Relaxed surfaces of Ga3AlSm4Sr4O16 (P-1)

Miller indices refer to the conventional cell with roughly a = 5.5 Å, b = 5.4 Å, c = 12.2 Å, alpha = 90.0°, beta = 90.3°, gamma = 90.1°. A slab's termination, or an adsorbate's site, needn't be the most stable one. Unless it was free, the lattice is the bulk crystal's, which may come from another functional.

A (001) slab (1 Al, 3 Ga, 16 O, 4 Sm and 4 Sr atoms), relaxed in r2SCAN+rVV10 with the first 8 atoms held:
28
Lattice="5.4018 0 0 -0.0077 5.4768 0 0 0 25.8183" pbc="T T F"
Sm 2.78 2.649 11.617
Sr 0 0.04 11.65
O 2.789 0.308 11.882
O 5.188 2.619 12.042
O 2.514 2.873 13.917
O 0.07 5.223 14.028
Sm 0.063 2.851 14.313
Sr 2.69 5.47 14.26
O 0.258 2.937 7.858
O 2.59 5.219 7.9
Sr 5.382 0.045 8.073
Sm 2.529 2.968 8.265
O 3.942 1.527 9.647
Ga 5.38 2.775 9.842
Ga 2.699 0.054 9.894
O 1.325 1.41 9.865
O 4.048 4.135 9.94
O 1.449 4.014 10.135
O 4.096 1.492 15.79
O 1.351 1.429 15.959
Al 2.679 2.738 16.042
O 4.026 4.047 16.014
Ga -0.006 5.455 15.998
O 1.296 3.987 16.21
Sm 5.23 2.552 17.611
Sr 2.685 0 17.79
O 5.302 0.276 17.972
O 2.942 2.585 17.953

A (11-3) slab (4 Al, 12 Ga, 64 O, 16 Sm and 16 Sr atoms), relaxed in r2SCAN+rVV10 with the first 44 atoms held:
112
Lattice="7.6979 0 0 -3.7318 16.7764 0 0 0 26.6688" pbc="T T F"
Sr 5.797 0.04 11.719
O 1.913 2.708 11.731
Sr 0.078 8.414 11.737
Sm 4.077 8.46 11.737
Sm 1.984 0.17 11.781
Al 0.053 2.63 11.933
Ga 3.902 2.63 11.933
Ga -1.813 11.018 11.933
Ga 2.036 11.018 11.933
O 3.94 11.028 11.87
O 0.132 11.008 11.997
O 5.891 2.552 12.135
Sm 5.82 5.09 12.086
Sr 2.007 5.22 12.147
Sm -0.005 13.576 12.13
Sr 3.995 13.622 12.13
O -1.949 9.388 13.113
O -1.718 15.044 13.072
O 3.666 1.106 13.194
O 1.94 12.495 13.154
O 0.277 1.085 13.335
O 0.023 3.931 13.263
O 3.731 6.805 13.334
O 3.985 3.959 13.405
O 0.342 6.784 13.474
O -1.664 12.171 13.514
O 1.994 9.623 13.597
O 2.226 15.278 13.556
Sr 2.001 2.67 14.522
O 5.815 5.338 14.534
Sr 3.98 11.044 14.539
Sm 0.281 11.09 14.539
Sm 5.886 2.8 14.583
Ga 0.106 5.26 14.736
Al 3.955 5.26 14.736
Ga -1.76 13.648 14.736
Ga 2.089 13.648 14.736
O 0.145 13.658 14.672
O 4.034 13.638 14.799
O 2.095 5.182 14.937
Sm 2.024 7.72 14.888
Sr 5.909 7.85 14.949
Sm 3.897 16.207 14.932
Sr 0.199 16.252 14.932
O 0.086 1.656 8.124
O 5.971 6.402 8.204
O 2.049 10.08 8.201
O 3.855 12.918 8.231
O 1.863 4.468 8.273
O 0.222 14.918 8.259
Sr 3.786 5.767 8.88
Sr -1.939 14.216 8.892
Sm 0.245 5.783 9.023
Sm 2.199 14.226 8.985
O 0.053 8.297 9.095
O 1.971 16.73 9.093
Ga -0.017 0.148 9.185
Ga 5.856 7.998 9.238
O 3.959 8.289 9.15
Ga 2.005 8.513 9.199
O -1.714 16.724 9.224
Sm 1.776 2.515 9.3
Sr 5.826 2.521 9.342
Sm 3.72 11.003 9.32
Al 0.139 16.405 9.338
Sr 0.095 10.923 9.356
O 1.933 6.826 10.239
O -1.942 9.811 10.231
O 3.81 1.384 10.277
O 3.878 15.289 10.251
O 1.924 12.45 10.391
O -0.17 4.119 10.552
O 0.07 1.297 10.707
O 4.188 4.176 10.683
O -1.64 12.624 10.723
O 2.131 9.518 10.805
O 5.814 7.031 10.946
O 0.171 15.455 10.902
O 5.892 0.859 15.723
O 0.105 9.212 15.767
O 1.917 12.042 15.946
O -1.855 15.149 15.863
O -0.18 3.714 15.986
O 3.938 6.593 15.962
O 4.178 3.771 16.117
O -1.648 12.217 16.278
O 2.075 1.064 16.43
O 0.198 6.506 16.392
O 4.096 9.377 16.417
O 2.218 14.855 16.438
Sr 5.88 5.369 17.327
Al 0.137 8.261 17.331
Sr 0.181 13.744 17.313
Sm 4.254 13.664 17.349
Sm 2.232 5.375 17.368
O 1.99 7.942 17.445
Ga 2.118 16.668 17.431
Ga 4.025 7.742 17.484
Ga -1.728 16.153 17.47
O 4.015 16.377 17.518
Sm 3.763 2.107 17.646
O -1.695 7.937 17.575
O 0.223 16.37 17.574
Sm -1.923 10.44 17.684
Sr 0.222 2.123 17.789
Sr 2.216 10.451 17.777
O 2.145 3.422 18.396
O 0.054 9.749 18.409
O 4.119 11.748 18.438
O 5.735 1.488 18.464
O 3.922 6.234 18.545
O -1.772 14.587 18.468

A (010) slab (2 Al, 6 Ga, 32 O, 8 Sm and 8 Sr atoms), relaxed in r2SCAN+rVV10 with the first 24 atoms held:
56
Lattice="5.4768 0 0 -0.0642 12.2328 0 0 0 26.2988" pbc="T T F"
O 2.555 8.273 11.59
Sm 2.626 1.689 11.736
O 0.254 1.974 11.726
Ga 0 0 11.803
Sr 5.437 4.352 11.805
Ga 2.706 6.116 11.803
Sr -0.024 7.881 11.801
O 5.158 10.259 11.879
Sm 2.787 10.544 11.869
O 2.857 3.96 12.015
O 3.994 0.195 13.132
O 1.377 6.065 13.167
O 3.972 6.357 13.224
O 1.386 12.194 13.157
O 2.805 10.146 14.32
O 5.165 4.119 14.417
Sm 2.824 4.384 14.422
Al 2.735 -0.001 14.504
Sr 0.003 1.741 14.507
Ga 5.441 6.115 14.504
Sr 5.402 10.489 14.5
Sm 2.581 7.846 14.585
O 0.24 8.111 14.59
O 2.6 2.084 14.687
O 3.432 6.175 8
O 4.041 12.203 7.974
O 0.213 4.335 8.781
Ga 5.097 6.118 8.906
O 0.215 7.922 8.938
Sr 5.347 10.412 8.997
Sr 5.287 1.797 9.053
Sm 2.497 4.43 9.164
Al 2.858 11.986 9.214
Sm 2.506 7.851 9.28
O 2.751 10.128 9.339
O 2.8 2.263 9.491
O 1.293 12.161 10.158
O 1.43 6.028 10.408
O 4.096 6.087 10.524
O 3.98 0.031 10.615
O 1.468 5.881 15.664
O 1.361 12.087 15.766
O 3.944 12.222 15.808
O 4.14 6.224 16.122
O 2.545 8.403 16.801
Sm 2.954 1.718 17.01
O 2.893 3.971 17.019
Sm 2.906 10.569 17.07
Sr 0.043 4.301 17.223
Ga 2.591 5.896 17.174
O 5.3 1.796 17.295
Sr 0.143 7.949 17.279
Ga 0.33 12.231 17.361
O 5.166 10.472 17.466
O 2.044 0.049 18.292
O 1.286 6.094 18.384

A (01-2) slab (3 Al, 9 Ga, 48 O, 12 Sm and 12 Sr atoms), relaxed in r2SCAN+rVV10 with the first 37 atoms held:
84
Lattice="5.4768 0 0 -0.0793 16.3169 0 0 0 27.5082" pbc="T T F"
O 2.6 3.472 11.521
O 3.994 1.026 11.606
Sr 0.003 3.096 11.613
O 3.965 9.28 11.645
Sm 2.574 11.297 11.679
O 1.451 0.867 11.78
O 1.37 9.023 11.796
Sr 5.429 6.838 11.909
Sm 2.772 15.095 11.908
O 5.143 14.888 12.104
O 2.85 6.683 12.326
Al 2.735 1.787 12.764
Ga -0.043 9.946 12.764
O 2.54 13.209 13.202
O 0.247 5.004 13.424
Sm 2.618 4.797 13.62
Sr -0.039 13.054 13.619
O 4.019 2.707 13.748
O 4.02 10.868 13.732
Sm 2.816 8.595 13.849
Sr 5.466 0.479 13.915
O 1.475 2.549 13.922
O 1.425 10.611 13.883
O 2.87 0.103 14.007
O 5.157 8.393 14.02
Ga -0.008 3.575 14.789
Ga 2.691 11.733 14.789
O 2.592 7.047 15.57
O 0.225 15.074 15.557
O 3.987 4.601 15.656
Sr -0.005 6.67 15.663
O 3.957 12.855 15.695
Sm 2.566 14.872 15.728
O 1.443 4.442 15.83
O 1.362 12.598 15.845
Sm 2.844 2.353 15.957
Sr 5.422 10.412 15.958
O 2.47 13.743 7.512
O 1.016 5.431 7.732
Sr 5.42 3.346 7.921
Sm 2.915 11.657 7.993
O 5.015 11.544 8.261
O 2.986 3.246 8.52
Ga 0.061 6.361 8.901
Al 2.675 14.528 8.992
O 4.078 7.365 9.439
O 0.327 1.63 9.505
O 2.492 10.03 9.503
Sr -0.019 9.627 9.635
O 3.954 15.584 9.565
Sm 2.631 1.445 9.728
Sm 2.749 5.117 9.792
O 1.385 15.381 9.822
O 1.414 7.158 9.876
Sr -0.036 13.298 9.884
O 5.059 4.884 10.036
O 2.839 13.054 10.087
Ga 2.704 8.341 10.544
Ga -0.001 0.07 10.638
O 0.218 11.531 11.505
O 5.208 2.109 16.128
O 2.888 10.216 16.265
Al 2.716 5.376 16.861
Ga 5.405 13.501 16.898
O 2.578 0.548 17.41
O 0.356 8.645 17.512
Sr 5.456 0.285 17.709
O 4.056 6.255 17.716
O 3.983 14.518 17.744
Sm 2.696 8.412 17.78
Sm 2.769 12.04 17.796
O 2.878 3.61 17.93
Sr 5.439 4.007 17.886
O 5.083 11.912 17.989
O 1.383 14.23 18.027
O 1.391 6.178 18.063
Ga 5.384 7.159 18.63
Ga 2.663 15.333 18.717
O 2.403 10.314 19.101
O 0.419 2.105 19.298
Sm 2.51 2.055 19.524
Sr -0.023 10.198 19.621
O 4.408 8.089 19.791
O 2.937 16.315 20.137

A (010) slab (2 Al, 6 Ga, 32 O, 8 Sm and 8 Sr atoms), relaxed in r2SCAN+rVV10 with the first 24 atoms held:
56
Lattice="5.4768 0 0 -0.0642 12.2328 0 0 0 26.3312" pbc="T T F"
O 2.555 8.273 11.565
Sm 2.626 1.689 11.711
O 0.254 1.974 11.701
Ga 0 0 11.778
Sr 5.437 4.352 11.78
Ga 2.706 6.116 11.778
Sr -0.024 7.881 11.776
Sm 2.787 10.544 11.844
O 5.158 10.259 11.854
O 2.857 3.96 11.99
O 3.994 0.195 13.107
O 1.377 6.065 13.142
O 1.386 12.194 13.132
O 3.972 6.357 13.199
O 2.805 10.146 14.295
O 5.165 4.119 14.392
Sm 2.824 4.384 14.397
Al 2.735 -0.001 14.479
Sr 0.003 1.741 14.482
Ga 5.441 6.115 14.479
Sr 5.402 10.489 14.475
Sm 2.581 7.846 14.56
O 0.24 8.111 14.565
O 2.6 2.084 14.662
O 2.002 6.202 7.965
O 1.324 12.209 7.967
O 5.181 4.364 8.738
Ga 0.337 6.128 8.873
O 5.247 7.936 8.948
Sr 0.188 1.822 8.989
Sr -0.01 10.434 9.012
Sm 2.93 4.455 9.164
O 2.832 10.142 9.24
Al 2.519 11.956 9.184
Sm 2.908 7.862 9.253
O 2.553 2.308 9.497
O 4.107 0.092 10.148
O 4.007 6.11 10.411
O 1.35 5.954 10.472
O 1.431 12.014 10.593
O 3.945 6.156 15.658
O 3.998 12.204 15.731
O 1.409 12.142 15.796
O 1.262 6.034 16.104
O 2.736 8.366 16.805
O 2.762 3.945 16.916
Sm 2.514 1.7 16.983
Ga 2.839 5.912 17.149
Sm 2.447 10.548 17.064
Sr 5.342 4.272 17.238
Sr 5.258 7.912 17.21
O 0.216 1.778 17.304
Ga 5.025 12.22 17.336
O 0.155 10.446 17.424
O 3.441 0.025 18.267
O 4.128 6.079 18.385

A (010) slab (2 Al, 6 Ga, 32 O, 8 Sm and 8 Sr atoms), relaxed in r2SCAN+rVV10 with the first 24 atoms held:
56
Lattice="5.4768 0 0 -0.0642 12.2328 0 0 0 26.3562" pbc="T T F"
O 2.555 8.273 11.59
Sm 2.626 1.689 11.736
O 0.254 1.974 11.726
Ga 0 0 11.803
Sr 5.437 4.352 11.805
Ga 2.706 6.116 11.803
Sr -0.024 7.881 11.801
O 5.158 10.259 11.879
Sm 2.787 10.544 11.869
O 2.857 3.96 12.015
O 3.994 0.195 13.132
O 1.377 6.065 13.167
O 3.972 6.357 13.224
O 1.386 12.194 13.157
O 2.805 10.146 14.32
O 5.165 4.119 14.417
Sm 2.824 4.384 14.422
Al 2.735 -0.001 14.504
Sr 0.003 1.741 14.507
Ga 5.441 6.115 14.504
Sr 5.402 10.489 14.5
Sm 2.581 7.846 14.585
O 0.24 8.111 14.59
O 2.6 2.084 14.687
O 1.952 6.189 7.999
O 4.096 12.229 7.996
O 5.142 4.346 8.797
Ga 0.289 6.119 8.917
O 5.205 7.933 8.969
Sr 5.4 10.421 8.989
Sr 5.388 1.799 9.065
Sm 2.878 4.436 9.195
Al 2.885 12.014 9.215
Sm 2.864 7.86 9.283
O 2.759 10.149 9.312
O 2.669 2.236 9.462
O 1.316 12.135 10.204
O 3.985 6.103 10.42
O 1.332 5.961 10.504
O 3.989 0.055 10.62
O 3.96 6.185 15.681
O 1.344 12.098 15.761
O 3.924 12.214 15.823
O 1.301 6.004 16.076
O 2.606 8.349 16.855
Sm 2.894 1.707 17.006
O 2.768 3.963 16.972
Sm 2.849 10.551 17.069
Ga 2.876 5.933 17.173
Sr 5.375 7.912 17.222
O 5.243 1.79 17.304
Sr 5.415 4.28 17.272
Ga 0.268 12.218 17.34
O 5.123 10.448 17.43
O 1.979 0.031 18.286
O 4.191 6.104 18.388

A (001) slab (2 Al, 6 Ga, 32 O, 8 Sm and 8 Sr atoms), relaxed in r2SCAN+rVV10 with the first 29 atoms held:
56
Lattice="5.4018 0 0 -0.0077 5.4768 0 0 0 38.0511" pbc="T T F"
O 5.188 2.619 12.042
O 2.514 2.873 13.917
O 0.07 5.223 14.028
Sm 0.063 2.851 14.313
Sr 2.69 5.47 14.26
O 4.071 1.481 15.807
Ga 0 0 16.003
O 1.352 1.453 15.964
Al 2.697 2.738 16.003
O 4.042 4.024 16.041
O 1.324 3.996 16.198
Sr 2.704 0.007 17.745
Sm 5.331 2.626 17.692
O 5.324 0.254 17.977
O 2.88 2.604 18.088
O 0.207 2.858 19.963
O 2.605 5.168 20.123
Sm 2.614 2.827 20.388
Sr -0.008 5.437 20.355
O 3.975 1.438 21.878
O 1.36 1.379 22.068
Ga 5.395 2.706 22.119
Ga 2.691 5.445 22.119
O 4.029 4.033 22.17
O 1.413 3.974 22.36
Sm 2.775 2.585 23.85
Sr 5.389 5.453 23.883
O 2.784 0.244 24.115
O 5.182 2.555 24.275
O 0.269 2.934 7.867
O 2.596 5.214 7.909
Sr 5.388 0.042 8.077
Sm 2.539 2.962 8.281
O 3.95 1.523 9.654
Ga 5.39 2.771 9.846
Ga 2.707 0.049 9.897
O 1.33 1.399 9.875
O 4.062 4.135 9.946
O 1.467 4 10.154
Sm 2.798 2.638 11.649
Sr 0.009 0.034 11.652
O 2.802 0.308 11.881
O 2.488 2.808 26.135
O 0.084 5.157 26.262
Sm 0.078 2.795 26.517
Sr 2.689 5.41 26.489
O 4.103 1.437 28.002
O 1.358 1.366 28.186
O 4.025 3.988 28.231
Ga -0.004 5.394 28.225
Al 2.682 2.677 28.27
O 1.3 3.926 28.437
Sm 5.235 2.493 29.826
Sr 2.681 5.416 30.015
O 5.3 0.215 30.194
O 2.948 2.523 30.175
